Relaxed surfaces of Cu21Pd3Au10Ag2 (C2/m)

Miller indices refer to the conventional cell with roughly a = 7.7 Å, b = 7.7 Å, c = 16.6 Å, beta = 96.8°. A slab's termination, or an adsorbate's site, needn't be the most stable one. Unless it was free, the lattice is the bulk crystal's, which may come from another functional.

A (001) slab (2 Ag, 10 Au, 21 Cu and 3 Pd atoms), relaxed in RPBE:
36
Lattice="5.638 0 0 0.0023 5.638 0 0 0 28.9495" pbc="T T F"
Ag 0.001 0.001 7.151
Au 2.82 0.001 7.328
Au 0.002 2.82 7.328
Au 2.821 2.82 7.338
Cu 1.376 1.376 9.176
Cu 4.264 1.376 9.176
Cu 1.377 4.264 9.176
Cu 4.266 4.264 9.176
Cu 0 0 10.994
Au 2.82 0.001 11.006
Au 0.002 2.82 11.006
Pd 2.821 2.819 11.032
Cu 1.362 1.362 12.825
Cu 4.278 1.362 12.825
Cu 1.363 4.277 12.825
Cu 4.279 4.277 12.825
Cu 0 0 14.475
Cu 2.819 0 14.475
Cu 0.001 2.819 14.475
Pd 2.82 2.819 14.475
Cu 1.362 1.361 16.124
Cu 4.277 1.361 16.125
Cu 1.363 4.276 16.125
Cu 4.278 4.276 16.124
Au 2.818 -0.001 17.944
Au 0.001 2.818 17.944
Pd 2.82 2.818 17.917
Cu 0 0 17.955
Cu 1.375 1.374 19.773
Cu 4.263 1.374 19.773
Cu 1.376 4.262 19.773
Cu 4.264 4.262 19.773
Au 2.819 2.818 21.612
Au 5.638 2.818 21.622
Au 2.82 5.637 21.622
Ag 5.639 5.637 21.799

A (001) slab with O added as an adsorbate (4 Ag, 20 Au, 42 Cu, 1 O and 6 Pd atoms), relaxed in RPBE with the first 40 atoms held:
73
Lattice="-5.6356 5.638 0 -5.6403 -5.638 0 0 0 28.9495" pbc="T T F"
Ag -5.639 -5.637 5.901
Ag -5.637 0.001 5.901
Au -8.457 -2.818 6.088
Au -5.638 -2.818 6.078
Au -2.819 -2.818 6.088
Au -8.456 0.001 6.078
Au -2.818 0.001 6.078
Au -5.636 2.82 6.078
Cu -7.014 -4.262 7.926
Cu -4.264 -4.262 7.926
Cu -9.901 -1.374 7.926
Cu -7.013 -1.374 7.926
Cu -4.263 -1.374 7.926
Cu -1.375 -1.374 7.926
Cu -7.012 1.376 7.926
Cu -4.262 1.376 7.926
Cu -5.637 0 9.744
Cu 0 0 9.744
Au -5.639 -2.818 9.756
Pd -2.82 -2.818 9.782
Au -8.456 0.001 9.756
Au -2.818 0.001 9.756
Au -5.636 2.82 9.756
Pd -2.817 2.819 9.782
Cu -4.278 -4.276 11.575
Cu -7 -1.361 11.575
Cu -4.277 -1.361 11.575
Cu -1.362 -1.361 11.575
Cu -6.998 1.362 11.575
Cu -4.276 1.362 11.575
Cu -1.36 1.362 11.575
Cu -4.275 4.277 11.575
Cu -5.639 -2.819 13.225
Pd -2.82 -2.819 13.225
Cu -8.457 0 13.225
Cu -5.638 0 13.225
Cu -2.819 0 13.225
Cu 0 0 13.225
Cu -5.637 2.819 13.225
Pd -2.818 2.819 13.225
Cu -6.999 -1.364 14.885
Cu -4.278 -1.36 14.894
Cu -9.914 1.36 14.879
Cu -7 1.362 14.878
Cu -4.273 1.361 14.885
Cu -1.364 1.364 14.88
Cu -6.997 4.276 14.879
Cu -4.275 4.277 14.886
Au -5.651 -2.84 16.713
Pd -2.821 -2.819 16.679
Au -8.456 0.006 16.717
Cu -5.648 0.01 16.715
Au -2.798 0.012 16.713
Cu -0.003 0.003 16.727
Au -5.643 2.818 16.717
Pd -2.823 2.824 16.698
Cu -6.978 -1.358 18.53
Cu -4.265 -1.374 18.488
Cu -4.279 1.34 18.53
Cu -4.276 4.278 18.525
Cu -4.262 -4.233 18.553
Cu -1.406 -1.378 18.553
Cu -7.026 1.388 18.585
Cu -1.37 1.37 18.61
Au -8.46 -2.816 20.361
Au -5.663 -2.81 20.429
Au -8.476 -0.042 20.38
Au -2.828 0.024 20.43
Au -5.594 2.838 20.38
Au -8.382 2.745 20.456
Ag -5.685 0.047 20.638
Ag -0.005 0.005 20.575
O -4.139 -1.498 21.572

A (001) slab with O added as an adsorbate (4 Ag, 20 Au, 42 Cu, 1 O and 6 Pd atoms), relaxed in RPBE with the first 40 atoms held:
73
Lattice="-5.6356 5.638 0 -5.6403 -5.638 0 0 0 28.9495" pbc="T T F"
Ag -5.639 -5.637 5.901
Ag -5.637 0.001 5.901
Au -8.457 -2.818 6.088
Au -5.638 -2.818 6.078
Au -2.819 -2.818 6.088
Au -8.456 0.001 6.078
Au -2.818 0.001 6.078
Au -5.636 2.82 6.078
Cu -7.014 -4.262 7.926
Cu -4.264 -4.262 7.926
Cu -9.901 -1.374 7.926
Cu -7.013 -1.374 7.926
Cu -4.263 -1.374 7.926
Cu -1.375 -1.374 7.926
Cu -7.012 1.376 7.926
Cu -4.262 1.376 7.926
Cu -5.637 0 9.744
Cu 0 0 9.744
Au -5.639 -2.818 9.756
Pd -2.82 -2.818 9.782
Au -8.456 0.001 9.756
Au -2.818 0.001 9.756
Au -5.636 2.82 9.756
Pd -2.817 2.819 9.782
Cu -4.278 -4.276 11.575
Cu -7 -1.361 11.575
Cu -4.277 -1.361 11.575
Cu -1.362 -1.361 11.575
Cu -6.998 1.362 11.575
Cu -4.276 1.362 11.575
Cu -1.36 1.362 11.575
Cu -4.275 4.277 11.575
Cu -5.639 -2.819 13.225
Pd -2.82 -2.819 13.225
Cu -8.457 0 13.225
Cu -5.638 0 13.225
Cu -2.819 0 13.225
Cu 0 0 13.225
Cu -5.637 2.819 13.225
Pd -2.818 2.819 13.225
Cu -6.999 -4.272 14.878
Cu -4.284 -4.277 14.872
Cu -6.991 -1.363 14.882
Cu -4.281 -1.36 14.876
Cu -6.993 1.361 14.873
Cu -4.278 1.366 14.878
Cu -6.993 4.278 14.876
Cu -4.284 4.275 14.883
Pd -8.458 -2.808 16.67
Au -5.633 -2.826 16.717
Pd -2.82 -2.814 16.653
Au -8.457 0.005 16.689
Cu -5.628 0.011 16.72
Au -2.819 0.004 16.688
Cu -0.009 0.01 16.72
Au -5.643 2.813 16.717
Cu -4.202 -1.377 18.548
Cu -1.437 -1.377 18.549
Cu -6.976 -1.337 18.496
Cu -4.228 1.35 18.534
Cu -1.409 1.349 18.534
Cu -9.847 1.426 18.546
Cu -7.065 1.427 18.547
Cu -4.298 4.301 18.496
Au -5.664 -2.817 20.331
Au -8.458 -2.749 20.298
Au -8.456 -0.01 20.342
Au -5.613 2.822 20.331
Ag -11.258 0.007 20.535
Ag -5.653 0.007 20.536
Au -2.817 0.154 20.525
Au -8.456 2.72 20.574
O -2.837 -1.345 21.92

A (001) slab with O added as an adsorbate (4 Ag, 20 Au, 42 Cu, 1 O and 6 Pd atoms), relaxed in RPBE with the first 40 atoms held:
73
Lattice="-5.6356 5.638 0 -5.6403 -5.638 0 0 0 28.9495" pbc="T T F"
Ag -5.639 -5.637 5.901
Ag -5.637 0.001 5.901
Au -8.457 -2.818 6.088
Au -5.638 -2.818 6.078
Au -2.819 -2.818 6.088
Au -8.456 0.001 6.078
Au -2.818 0.001 6.078
Au -5.636 2.82 6.078
Cu -7.014 -4.262 7.926
Cu -4.264 -4.262 7.926
Cu -9.901 -1.374 7.926
Cu -7.013 -1.374 7.926
Cu -4.263 -1.374 7.926
Cu -1.375 -1.374 7.926
Cu -7.012 1.376 7.926
Cu -4.262 1.376 7.926
Cu -5.637 0 9.744
Cu 0 0 9.744
Au -5.639 -2.818 9.756
Pd -2.82 -2.818 9.782
Au -8.456 0.001 9.756
Au -2.818 0.001 9.756
Au -5.636 2.82 9.756
Pd -2.817 2.819 9.782
Cu -4.278 -4.276 11.575
Cu -7 -1.361 11.575
Cu -4.277 -1.361 11.575
Cu -1.362 -1.361 11.575
Cu -6.998 1.362 11.575
Cu -4.276 1.362 11.575
Cu -1.36 1.362 11.575
Cu -4.275 4.277 11.575
Cu -5.639 -2.819 13.225
Pd -2.82 -2.819 13.225
Cu -8.457 0 13.225
Cu -5.638 0 13.225
Cu -2.819 0 13.225
Cu 0 0 13.225
Cu -5.637 2.819 13.225
Pd -2.818 2.819 13.225
Cu -7 -4.274 14.878
Cu -4.28 -4.272 14.878
Cu -7.001 -1.369 14.876
Cu -4.279 -1.366 14.877
Cu -7 1.369 14.877
Cu -4.278 1.366 14.877
Cu -6.997 4.274 14.878
Cu -4.277 4.272 14.878
Au -5.638 -2.818 16.713
Pd -2.825 -2.817 16.685
Au -8.46 0 16.69
Cu -5.646 0 16.689
Au -2.821 0 16.686
Cu -0.006 0 16.697
Au -5.636 2.818 16.713
Pd -2.823 2.817 16.684
Cu -4.313 -4.304 18.529
Cu -7.015 -1.368 18.506
Cu -4.252 -1.321 18.541
Cu -1.389 -1.336 18.535
Cu -4.25 1.322 18.541
Cu -1.388 1.336 18.535
Cu -7.013 1.368 18.505
Cu -4.309 4.304 18.529
Au -8.482 -2.782 20.317
Au -5.657 -2.807 20.327
Au -8.48 2.781 20.316
Au -5.655 2.808 20.326
Au -8.459 -0.001 20.352
Ag -5.684 0.001 20.55
Au -2.902 -0.001 20.487
Ag -11.198 0 20.719
O -1.594 0.008 22.016

A (001) slab with O2H added as an adsorbate (4 Ag, 20 Au, 42 Cu, 1 H, 2 O and 6 Pd atoms), relaxed in RPBE with the first 40 atoms held:
75
Lattice="-5.6356 5.638 0 -5.6403 -5.638 0 0 0 28.9495" pbc="T T F"
Ag -5.639 -5.637 5.901
Ag -5.637 0.001 5.901
Au -8.457 -2.818 6.088
Au -5.638 -2.818 6.078
Au -2.819 -2.818 6.088
Au -8.456 0.001 6.078
Au -2.818 0.001 6.078
Au -5.636 2.82 6.078
Cu -7.014 -4.262 7.926
Cu -4.264 -4.262 7.926
Cu -9.901 -1.374 7.926
Cu -7.013 -1.374 7.926
Cu -4.263 -1.374 7.926
Cu -1.375 -1.374 7.926
Cu -7.012 1.376 7.926
Cu -4.262 1.376 7.926
Cu -5.637 0 9.744
Cu 0 0 9.744
Au -5.639 -2.818 9.756
Pd -2.82 -2.818 9.782
Au -8.456 0.001 9.756
Au -2.818 0.001 9.756
Au -5.636 2.82 9.756
Pd -2.817 2.819 9.782
Cu -4.278 -4.276 11.575
Cu -7 -1.361 11.575
Cu -4.277 -1.361 11.575
Cu -1.362 -1.361 11.575
Cu -6.998 1.362 11.575
Cu -4.276 1.362 11.575
Cu -1.36 1.362 11.575
Cu -4.275 4.277 11.575
Cu -5.639 -2.819 13.225
Pd -2.82 -2.819 13.225
Cu -8.457 0 13.225
Cu -5.638 0 13.225
Cu -2.819 0 13.225
Cu 0 0 13.225
Cu -5.637 2.819 13.225
Pd -2.818 2.819 13.225
Cu -9.911 -1.358 14.878
Cu -7.002 -1.362 14.874
Cu -4.274 -1.36 14.875
Cu -1.366 -1.358 14.876
Cu -9.903 1.356 14.876
Cu -7.003 1.361 14.876
Cu -4.272 1.361 14.876
Cu -1.371 1.357 14.876
Cu -5.64 -5.631 16.695
Au -5.639 -2.829 16.676
Pd -2.819 -2.816 16.679
Au -8.448 -0.006 16.712
Cu -5.639 0.001 16.695
Au -2.825 -0.004 16.713
Au -5.638 2.825 16.691
Pd -2.819 2.821 16.679
Cu -6.981 -4.254 18.537
Cu -4.294 -4.257 18.533
Cu -6.967 -1.41 18.54
Cu -4.312 -1.403 18.533
Cu -9.94 -1.333 18.529
Cu -1.335 -1.33 18.53
Cu -7 1.37 18.509
Cu -4.277 1.373 18.508
Au -8.441 0.003 20.331
Au -2.841 0.004 20.327
Au -8.431 2.83 20.317
Au -2.847 2.83 20.324
Au -5.639 2.812 20.364
Au -5.644 -2.763 20.462
Ag -5.641 0.033 20.56
Ag -5.643 5.594 20.642
O -5.399 -4.104 22.338
O -6.54 -4.093 23.256
H -6.246 -3.406 23.886
